Relaxed surfaces of Nb2C (P-3m1)

Miller indices refer to the conventional cell with roughly a = 3.1 Å, c = 5.0 Å. A slab's termination, or an adsorbate's site, needn't be the most stable one. Unless it was free, the lattice is the bulk crystal's, which may come from another functional.

A (01-13) slab (10 C and 20 Nb atoms), relaxed in r2SCAN+rVV10:
30
Lattice="3.127 0 0 -1.5635 9.5254 0 0 0 28.69" pbc="T T F"
Nb 1.562 1.334 7.532
C 1.562 9.45 7.98
Nb -0.001 8.142 8.698
Nb -0.001 3.746 8.856
C 1.563 2.346 9.412
Nb -0.001 0.93 10.025
Nb 1.563 6.045 10.21
C -0.001 4.624 10.809
Nb 1.563 3.21 11.397
Nb 0 8.349 11.616
C 1.563 6.923 12.214
Nb -0.001 5.501 12.804
Nb 0 1.132 13.055
C 0 9.234 13.633
Nb 1.563 7.808 14.22
Nb 1.564 3.454 14.47
C 0 2.027 15.056
Nb 1.563 0.604 15.635
Nb 0.001 5.761 15.886
C 1.564 4.338 16.476
Nb 0 2.913 17.074
Nb 1.564 8.052 17.293
C 0.001 6.637 17.881
Nb 1.564 5.217 18.48
Nb 1.564 0.806 18.665
C 1.564 8.916 19.278
Nb 0.001 7.516 19.834
Nb 0.001 3.12 19.992
C 1.565 1.812 20.71
Nb 0.001 0.403 21.158
